Relaxed point defects in BaSnS2 (P21/c)

Each is one defect in a periodic cell, named by the atoms that it adds and removes. Nearby atoms may have rearranged, and its site needn't be the most stable one. Unless it was free, the lattice is the bulk crystal's, which may come from another functional.

In in place of one Sn atom (Ba16InS32Sn15, charge +1), relaxed in r2SCAN:
64
Lattice="-1.464 0 12.5364 11.5489 0 6.3345 -0.732 12.322 6.2682" pbc="T T T"
Ba 0.129 1.503 1.577
Ba -0.309 4.574 4.717
S 0.216 1.485 4.77
S 6.354 1.502 4.813
Sn 2.731 1.643 4.99
S 2.777 4.201 5.524
S 1.792 8.136 7.25
Sn 1.912 10.783 7.746
Ba -0.575 1.482 7.86
Ba 5.566 1.473 7.896
S -0.168 4.624 7.898
S 5.981 4.613 7.941
Ba 5.014 7.643 7.924
Sn 2.357 4.549 8.082
Sn 8.5 4.528 8.142
S 2.483 2.017 8.683
S 8.624 2.019 8.761
S 7.601 10.229 10.052
S 1.517 10.368 10.262
Sn 7.817 7.728 10.707
Sn 1.567 7.797 10.705
S 4.084 7.662 10.928
S 10.375 7.686 10.924
S -0.517 1.515 11.038
Ba 5.165 4.644 11.036
Ba -0.946 4.657 10.995
Ba 4.604 10.801 10.98
S 5.63 1.528 11.081
Sn 2.007 1.61 11.211
Sn 8.148 1.623 11.291
S 2.101 4.118 11.844
S 8.211 4.147 11.901
S 7.215 8.199 13.186
S 1.087 8.149 13.257
Sn 1.236 10.672 13.736
Sn 7.368 10.717 13.854
S 3.731 10.758 14.041
Ba 4.137 7.606 14.085
Ba 10.197 7.586 14.101
S 9.888 10.764 14.062
Ba 4.824 1.468 14.172
S 5.236 4.606 14.22
S -0.863 4.656 14.205
Sn 1.66 4.484 14.381
Sn 7.753 4.517 14.437
S 1.729 1.958 14.971
S 7.883 1.998 15.016
S 0.615 10.373 16.324
S 6.87 10.293 16.367
Sn 6.98 7.764 16.948
S 3.366 7.655 17.205
S 9.491 7.675 17.173
Ba 9.912 10.832 17.229
Ba 3.854 10.903 17.21
Ba 4.436 4.622 17.302
Sn 7.409 1.614 17.543
In 1.094 8.34 17.509
S 7.517 4.129 18.153
S 6.508 8.189 19.46
Sn 6.632 10.711 20.08
Ba 9.526 7.644 20.322
S 2.97 10.773 20.289
S 9.137 10.791 20.309
Ba 9.107 10.878 23.493

In in place of one Sn atom (Ba32InS64Sn31, charge -1), relaxed in r2SCAN:
128
Lattice="-10.817 0 -12.6027 12.2809 -12.322 0.0663 -12.2809 -12.322 -0.0663" pbc="T T T"
S -8.254 -16.426 -11.965
S -14.375 -16.464 -11.896
S -2.129 -16.463 -11.855
S -8.258 -4.145 -11.887
Sn -14.28 -13.94 -11.312
Sn -8.144 -13.889 -11.311
Sn -8.148 -1.627 -11.304
Sn -2.013 -13.943 -11.249
S -17.905 -13.849 -11.158
S -11.763 -13.837 -11.111
S -5.61 -13.833 -11.115
Ba -11.349 -4.675 -11.064
Ba -5.195 -4.677 -11.051
Ba -10.647 -23.171 -10.99
S -10.262 -20.034 -10.978
Ba -11.273 -16.981 -11.028
Ba -5.237 -16.986 -11.042
S 0.514 -13.853 -11.047
Ba -16.796 -10.833 -11.034
Ba -10.648 -10.845 -10.984
Ba -4.514 -10.838 -10.968
S -16.386 -7.682 -10.999
S -10.238 -7.69 -10.951
S -4.093 -7.689 -10.928
Sn -13.866 -7.771 -10.789
Sn -7.743 -20.077 -10.749
Sn -7.715 -7.771 -10.744
Sn -1.568 -7.779 -10.72
S -13.741 -10.289 -10.178
S -7.596 -22.606 -10.134
S -7.601 -10.29 -10.136
S -1.461 -10.305 -10.113
S -14.747 -14.329 -8.779
S -8.624 -14.266 -8.85
S -8.625 -2.023 -8.769
S -2.49 -14.343 -8.721
In -8.539 -16.993 -8.269
Sn -14.68 -16.857 -8.189
Sn -8.513 -4.545 -8.171
Sn -2.375 -16.864 -8.102
S -12.18 -16.97 -7.973
S -5.906 -16.967 -7.969
S -5.994 -4.637 -7.964
Ba -10.961 -19.93 -7.857
S 0.169 -16.944 -7.901
Ba -11.638 -13.843 -7.93
Ba -5.626 -13.842 -7.934
Ba 0.567 -13.803 -7.867
S -16.738 -10.797 -7.859
Ba -11.017 -7.637 -7.857
Ba -5.562 -1.486 -7.917
Ba -4.875 -19.953 -7.835
S -10.608 -10.786 -7.812
S -4.461 -10.804 -7.789
Ba -4.873 -7.65 -7.835
S 1.682 -10.787 -7.75
Sn -8.076 -23.057 -7.617
Sn -14.215 -10.706 -7.647
Sn -8.085 -10.718 -7.609
Sn -1.939 -10.706 -7.582
S -7.932 -20.554 -6.976
S -14.103 -8.179 -7.044
S -7.962 -8.18 -7.011
S -1.807 -8.185 -6.985
S -9.036 -16.463 -5.562
S -2.838 -16.469 -5.564
S 3.294 -16.459 -5.578
S -2.872 -4.131 -5.588
Sn -8.899 -13.995 -5.004
Sn -2.739 -13.95 -4.978
Sn 3.409 -13.933 -4.998
Sn -2.738 -1.615 -4.991
Ba -5.99 -16.995 -4.833
S -12.499 -13.851 -4.846
S -6.361 -13.849 -4.816
S -0.213 -13.845 -4.772
S 5.93 -13.849 -4.771
Ba -5.944 -4.682 -4.789
Ba -5.25 -23.148 -4.708
S -4.824 -20.001 -4.653
Ba 0.217 -16.992 -4.726
Ba -11.377 -10.848 -4.723
Ba -5.253 -10.847 -4.703
Ba 0.893 -10.836 -4.66
S -10.968 -7.692 -4.689
S -4.825 -7.694 -4.662
Ba 0.197 -4.681 -4.736
S 1.316 -7.693 -4.61
Sn -2.306 -20.099 -4.451
Sn -8.447 -7.767 -4.488
Sn -2.303 -7.782 -4.46
Sn 3.834 -7.793 -4.399
S -8.33 -10.283 -3.867
S -2.189 -22.622 -3.841
S -2.196 -10.3 -3.844
S 3.947 -10.317 -3.788
S 2.932 -14.332 -2.479
S -3.221 -2.021 -2.459
S -9.353 -14.318 -2.441
S -3.194 -14.343 -2.441
Sn 3.045 -16.856 -1.861
Sn -9.239 -16.849 -1.901
Sn -3.09 -16.865 -1.828
Sn -3.104 -4.54 -1.846
S -6.717 -16.952 -1.694
Ba -5.615 -19.961 -1.569
S -0.569 -16.959 -1.624
S 5.568 -16.951 -1.637
Ba -6.288 -13.809 -1.645
Ba -0.134 -13.814 -1.586
Ba 5.972 -13.802 -1.591
Ba -5.618 -7.645 -1.57
S -0.582 -4.63 -1.639
Ba -0.169 -1.482 -1.601
Ba 0.521 -19.97 -1.537
S -11.33 -10.796 -1.548
S -5.193 -10.792 -1.522
S 0.939 -10.785 -1.479
S 7.086 -10.791 -1.461
Ba 0.531 -7.639 -1.519
Sn -2.674 -23.027 -1.314
Sn -8.808 -10.692 -1.338
Sn -2.671 -10.7 -1.311
Sn 3.46 -10.71 -1.26
S -2.564 -20.507 -0.717
S -8.703 -8.17 -0.747
S -2.56 -8.175 -0.716
S 3.583 -8.184 -0.669

In in place of one Sn atom (Ba32InS64Sn31, atomic moments summing to 0.5 μB), relaxed in r2SCAN:
128
Lattice="-10.817 0 -12.6027 12.2809 -12.322 0.0663 -12.2809 -12.322 -0.0663" pbc="T T T"
S -14.402 -16.46 -11.937
S -2.131 -16.46 -11.861
S -8.274 -16.438 -11.895
S -8.263 -4.141 -11.878
Sn -14.283 -13.94 -11.331
Sn -8.139 -13.912 -11.314
Sn -2.006 -13.943 -11.255
Sn -8.144 -1.62 -11.288
S -17.902 -13.85 -11.151
Ba -11.352 -16.993 -11.085
S 0.516 -13.852 -11.055
S -11.765 -13.849 -11.125
S -5.621 -13.847 -11.085
Ba -11.354 -4.682 -11.074
Ba -10.656 -23.161 -10.994
Ba -5.23 -17.001 -11.035
Ba -16.796 -10.838 -11.023
Ba -10.653 -10.842 -10.988
Ba -4.517 -10.833 -10.959
S -16.381 -7.69 -10.985
S -10.239 -7.692 -10.954
Ba -5.21 -4.675 -11.043
S -10.232 -20.001 -10.946
S -4.097 -7.685 -10.922
Sn -13.862 -7.774 -10.776
Sn -7.71 -20.109 -10.748
Sn -7.719 -7.774 -10.745
Sn -1.577 -7.77 -10.712
S -13.742 -10.298 -10.172
S -7.604 -22.631 -10.143
S -7.603 -10.297 -10.141
S -1.459 -10.292 -10.104
S -14.76 -14.354 -8.804
S -8.649 -14.262 -8.791
S -8.619 -2.022 -8.755
S -2.488 -14.346 -8.726
Sn -14.621 -16.872 -8.198
Sn -8.508 -4.545 -8.161
Sn -2.374 -16.87 -8.124
S -12.083 -16.957 -7.986
In -8.443 -16.695 -8.022
Ba -11.039 -19.988 -7.86
S -5.953 -16.971 -7.948
S 0.152 -16.958 -7.917
Ba -11.716 -13.798 -7.946
Ba -5.57 -13.798 -7.909
Ba 0.572 -13.813 -7.881
Ba -11.02 -7.644 -7.861
S -5.984 -4.634 -7.95
Ba -5.564 -1.487 -7.912
Ba -4.885 -19.971 -7.828
S -16.744 -10.797 -7.848
S -10.61 -10.788 -7.811
S -4.466 -10.794 -7.782
S 1.676 -10.804 -7.751
Ba -4.888 -7.646 -7.829
Sn -8.084 -23.019 -7.61
Sn -14.225 -10.7 -7.645
Sn -8.089 -10.71 -7.614
Sn -1.947 -10.702 -7.577
S -7.981 -20.495 -7.02
S -14.11 -8.184 -7.037
S -7.969 -8.188 -7.003
S -1.837 -8.181 -6.967
S -2.844 -16.462 -5.594
S 3.291 -16.46 -5.565
S -2.852 -4.141 -5.61
S -9.008 -16.474 -5.528
Sn -8.896 -13.944 -4.98
Sn -2.733 -13.943 -4.992
Sn 3.408 -13.94 -4.963
Sn -2.73 -1.622 -4.996
Ba -5.919 -16.998 -4.761
S -12.492 -13.857 -4.848
S -6.37 -13.852 -4.813
S -0.214 -13.853 -4.788
S 5.929 -13.85 -4.756
Ba -5.941 -4.677 -4.771
Ba -5.247 -23.162 -4.689
S -4.834 -20.015 -4.653
Ba 0.206 -17.003 -4.741
Ba -11.393 -10.84 -4.723
Ba -5.255 -10.842 -4.687
Ba 0.894 -10.843 -4.654
S -10.976 -7.694 -4.686
S -4.835 -7.692 -4.651
Ba 0.184 -4.688 -4.738
S 1.305 -7.693 -4.621
Sn -8.455 -7.782 -4.477
Sn -2.312 -20.098 -4.443
Sn -2.315 -7.775 -4.437
Sn 3.828 -7.772 -4.419
S -8.34 -10.306 -3.876
S -2.195 -22.622 -3.838
S -2.197 -10.298 -3.839
S 3.947 -10.298 -3.81
S -3.214 -14.349 -2.464
S -3.221 -2.03 -2.469
S -9.348 -14.32 -2.445
S 2.923 -14.343 -2.435
Sn -9.246 -16.855 -1.878
Sn -3.1 -16.871 -1.86
Sn 3.034 -16.863 -1.82
Sn -3.108 -4.549 -1.85
S -6.724 -16.954 -1.677
S -0.581 -16.959 -1.652
Ba -5.614 -19.965 -1.56
S 5.554 -16.954 -1.611
Ba -6.29 -13.805 -1.635
Ba -0.159 -13.807 -1.612
Ba 5.976 -13.806 -1.577
Ba -5.614 -7.641 -1.555
S -0.585 -4.633 -1.643
Ba -0.169 -1.484 -1.608
Ba 0.532 -19.971 -1.525
S -11.338 -10.797 -1.549
S -5.199 -10.791 -1.512
S 0.942 -10.793 -1.481
Ba 0.53 -7.647 -1.525
S 7.085 -10.792 -1.448
Sn -2.676 -23.025 -1.31
Sn -8.816 -10.711 -1.346
Sn -2.678 -10.7 -1.309
Sn 3.463 -10.705 -1.28
S -2.557 -20.506 -0.701
S -8.699 -8.192 -0.741
S -2.559 -8.182 -0.702
S 3.583 -8.186 -0.669
